Relaxed structures from a DFT study of these cases:
- a 2-atom Ta cluster on bare AlN(10-10)
- a single Ta adatom on bare AlN(10-10)
- a 3-atom Ta cluster on bare AlN(10-10)
- a 4-atom Ta cluster on bare AlN(10-10)

They can include metastable forms and reference structures, such as a clean host or a free molecule. Learned potentials proposed many of the starting structures, and made any amorphous part.

A slab (Al48N48Ta4, net moment 2 μB), relaxed in rev-vdW-DF2 with the first 48 atoms held:
100
Lattice="10.556 0 0 -4.6852 8.7729 0 0 0 27.4" pbc="T T F"
N 8.3 0.931 2
N 0.482 2.393 2
N 3.22 3.856 2
N 5.958 5.318 2
N -1.861 6.78 2
N 0.877 8.242 2
Al 1.306 0.851 2.201
Al 4.044 2.313 2.201
Al 6.782 3.775 2.201
Al -1.037 5.237 2.201
Al 1.701 6.699 2.201
Al 4.439 8.161 2.201
Al 6.656 0.716 2.763
N 3.024 0.928 2.84
Al -1.162 2.178 2.763
N 5.762 2.39 2.84
Al 1.576 3.64 2.763
N -2.057 3.853 2.84
Al 4.313 5.102 2.763
N 0.681 5.315 2.84
Al -3.505 6.564 2.763
N 3.419 6.777 2.84
Al -0.767 8.026 2.763
N -4.399 8.239 2.84
N 6.92 0.221 4.64
N -0.898 1.683 4.64
N 1.84 3.146 4.64
N 4.577 4.608 4.64
N -3.241 6.07 4.64
N -0.503 7.532 4.64
Al -0.01 0.019 4.68
Al 2.728 1.482 4.68
Al 5.466 2.944 4.68
Al -2.352 4.406 4.68
Al 0.386 5.868 4.68
Al 3.124 7.33 4.68
Al 5.277 0.003 5.512
N 1.644 0.218 5.535
Al 8.015 1.465 5.512
N 4.381 1.681 5.535
Al 0.197 2.927 5.512
N 7.119 3.143 5.535
Al 2.935 4.389 5.512
N -0.699 4.605 5.535
Al 5.672 5.852 5.512
N 2.039 6.067 5.535
Al -2.146 7.314 5.512
N 4.776 7.529 5.535
Al 1.343 0.735 7.326
Al 4.119 2.217 7.327
N 0.463 2.411 7.325
N 3.216 3.881 7.325
Al -0.994 5.122 7.336
Al 1.773 6.6 7.336
N -1.887 6.793 7.314
N 0.881 8.271 7.314
N 8.284 0.957 7.368
Al 6.835 3.654 7.376
N 5.945 5.346 7.368
Al 4.51 8.05 7.377
N 3.017 0.941 8.147
Al 1.552 3.684 8.19
N 0.669 5.338 8.174
Al -0.774 8.04 8.178
Al 6.619 0.731 8.267
Al -1.158 2.206 8.261
N 5.722 2.409 8.291
N -2.07 3.88 8.264
Al 4.287 5.114 8.26
Al -3.497 6.604 8.266
N 3.404 6.803 8.265
N -4.392 8.282 8.292
Al 2.714 1.504 9.862
N -0.488 7.505 9.909
N 1.84 3.144 9.969
Al 0.388 5.863 9.955
N 6.889 0.202 10.126
N -0.845 1.675 10.11
Al 8.166 4.368 10.099
N 4.555 4.559 10.11
N -3.208 6.086 10.123
Al 3.176 7.34 10.101
Al 5.471 2.885 10.166
Al -4.648 8.756 10.168
Al 7.98 1.553 10.769
Al 5.619 5.931 10.768
N 7.123 3.11 10.939
N -0.683 4.619 10.853
N 2.018 6.059 10.856
N 4.801 7.508 10.94
N 1.752 0.261 10.974
N 4.286 1.617 10.974
Al 0.276 2.934 11.029
Al 2.886 4.326 11.025
Al -1.984 7.271 11.065
Al 0.539 8.616 11.066
Ta 3.03 0.927 12.403
Ta -0.555 4.994 12.814
Ta 1.627 6.155 12.819
Ta -0.558 7.642 13.455

A slab (Al48N48Ta4), relaxed in PBEsol with the first 48 atoms held:
100
Lattice="10.556 0 0 -4.6852 8.7729 0 0 0 27.4" pbc="T T F"
N 8.3 0.931 2
N 0.482 2.393 2
N 3.22 3.856 2
N 5.958 5.318 2
N -1.861 6.78 2
N 0.877 8.242 2
Al 1.306 0.851 2.201
Al 4.044 2.313 2.201
Al 6.782 3.775 2.201
Al -1.037 5.237 2.201
Al 1.701 6.699 2.201
Al 4.439 8.161 2.201
Al 6.656 0.716 2.763
N 3.024 0.928 2.84
Al -1.162 2.178 2.763
N 5.762 2.39 2.84
Al 1.576 3.64 2.763
N -2.057 3.853 2.84
Al 4.313 5.102 2.763
N 0.681 5.315 2.84
Al -3.505 6.564 2.763
N 3.419 6.777 2.84
Al -0.767 8.026 2.763
N -4.399 8.239 2.84
N 6.92 0.221 4.64
N -0.898 1.683 4.64
N 1.84 3.146 4.64
N 4.577 4.608 4.64
N -3.241 6.07 4.64
N -0.503 7.532 4.64
Al -0.01 0.019 4.68
Al 2.728 1.482 4.68
Al 5.466 2.944 4.68
Al -2.352 4.406 4.68
Al 0.386 5.868 4.68
Al 3.124 7.33 4.68
Al 5.277 0.003 5.512
N 1.644 0.218 5.535
Al 8.015 1.465 5.512
N 4.381 1.681 5.535
Al 0.197 2.927 5.512
N 7.119 3.143 5.535
Al 2.935 4.389 5.512
N -0.699 4.605 5.535
Al 5.672 5.852 5.512
N 2.039 6.067 5.535
Al -2.146 7.314 5.512
N 4.776 7.529 5.535
Al 1.364 0.738 7.349
N 8.288 0.955 7.34
Al 4.105 2.202 7.349
N 0.468 2.413 7.315
N 3.211 3.878 7.315
Al -0.979 5.123 7.341
N 5.945 5.341 7.34
Al 1.763 6.588 7.34
N -1.874 6.797 7.325
N 0.87 8.263 7.325
Al 6.841 3.659 7.353
Al 4.502 8.047 7.353
Al 6.631 0.749 8.206
N 3.012 0.951 8.216
Al -1.16 2.208 8.216
N 5.746 2.418 8.243
Al 1.561 3.667 8.187
N -2.063 3.88 8.237
Al 4.287 5.117 8.216
N 0.667 5.342 8.223
Al -3.519 6.603 8.206
N 3.4 6.798 8.237
Al -0.787 8.065 8.185
N -4.414 8.267 8.243
N 1.851 3.124 9.948
N -0.876 1.665 10.042
N 4.581 4.579 10.041
Al 0.401 5.84 10.037
N -0.49 7.508 9.998
N 6.918 0.192 10.059
Al 2.744 1.453 10.07
Al 5.482 2.905 10.122
Al 8.191 4.355 10.073
N -3.215 6.055 10.058
Al 3.173 7.313 10.072
Al -4.672 8.757 10.122
Al 7.967 1.574 10.688
Al 5.608 5.952 10.688
Al 5.199 0.09 10.776
Al -2.176 7.429 10.77
N 1.658 0.222 10.907
N 4.37 1.669 10.907
Al 0.254 2.9 10.897
N 7.133 3.126 10.911
Al 2.926 4.327 10.896
N -0.697 4.577 10.883
N 2.061 6.05 10.881
N 4.783 7.508 10.91
Ta -0.365 4.645 12.9
Ta 1.822 5.815 12.898
Ta 1.83 3.168 13.205
Ta 1.126 4.492 15.131

A slab (Al48N48Ta4), relaxed in rev-vdW-DF2 with the first 48 atoms held:
100
Lattice="10.556 0 0 -4.6852 8.7729 0 0 0 27.4" pbc="T T F"
N 8.3 0.931 2
N 0.482 2.393 2
N 3.22 3.856 2
N 5.958 5.318 2
N -1.861 6.78 2
N 0.877 8.242 2
Al 1.306 0.851 2.201
Al 4.044 2.313 2.201
Al 6.782 3.775 2.201
Al -1.037 5.237 2.201
Al 1.701 6.699 2.201
Al 4.439 8.161 2.201
Al 6.656 0.716 2.763
N 3.024 0.928 2.84
Al -1.162 2.178 2.763
N 5.762 2.39 2.84
Al 1.576 3.64 2.763
N -2.057 3.853 2.84
Al 4.313 5.102 2.763
N 0.681 5.315 2.84
Al -3.505 6.564 2.763
N 3.419 6.777 2.84
Al -0.767 8.026 2.763
N -4.399 8.239 2.84
N 6.92 0.221 4.64
N -0.898 1.683 4.64
N 1.84 3.146 4.64
N 4.577 4.608 4.64
N -3.241 6.07 4.64
N -0.503 7.532 4.64
Al -0.01 0.019 4.68
Al 2.728 1.482 4.68
Al 5.466 2.944 4.68
Al -2.352 4.406 4.68
Al 0.386 5.868 4.68
Al 3.124 7.33 4.68
Al 5.277 0.003 5.512
N 1.644 0.218 5.535
Al 8.015 1.465 5.512
N 4.381 1.681 5.535
Al 0.197 2.927 5.512
N 7.119 3.143 5.535
Al 2.935 4.389 5.512
N -0.699 4.605 5.535
Al 5.672 5.852 5.512
N 2.039 6.067 5.535
Al -2.146 7.314 5.512
N 4.776 7.529 5.535
N 8.288 0.955 7.346
N 0.468 2.413 7.321
N 3.211 3.878 7.321
Al -0.979 5.123 7.347
N 5.945 5.341 7.346
Al 1.764 6.587 7.346
N -1.874 6.798 7.331
N 0.87 8.263 7.331
Al 1.364 0.736 7.355
Al 4.106 2.201 7.355
Al 6.842 3.659 7.36
Al 4.502 8.046 7.36
Al 6.631 0.748 8.218
N 3.012 0.95 8.227
Al -1.16 2.207 8.228
Al 1.561 3.666 8.199
Al 4.288 5.117 8.228
N 0.667 5.342 8.232
Al -3.519 6.603 8.218
Al -0.786 8.063 8.199
N 5.747 2.419 8.256
N -2.063 3.881 8.252
N 3.399 6.798 8.251
N -4.415 8.267 8.256
N 1.851 3.125 9.966
N -0.49 7.507 10.02
N 6.919 0.191 10.076
Al 2.744 1.453 10.085
N -0.877 1.665 10.06
Al 5.484 2.907 10.141
Al 8.197 4.356 10.094
N 4.581 4.58 10.06
Al 0.402 5.838 10.051
N -3.215 6.053 10.076
Al 3.168 7.309 10.093
Al -4.674 8.758 10.141
Al 7.97 1.567 10.726
Al 5.612 5.946 10.726
Al 5.202 0.087 10.808
Al -2.175 7.424 10.803
N 1.659 0.221 10.922
N 4.371 1.669 10.922
Al 0.256 2.898 10.923
N 7.136 3.124 10.93
Al 2.927 4.324 10.923
N -0.691 4.58 10.912
N 2.055 6.046 10.91
N 4.782 7.505 10.929
Ta -0.369 4.638 12.948
Ta 1.829 5.814 12.946
Ta 1.836 3.156 13.249
Ta 1.133 4.478 15.191
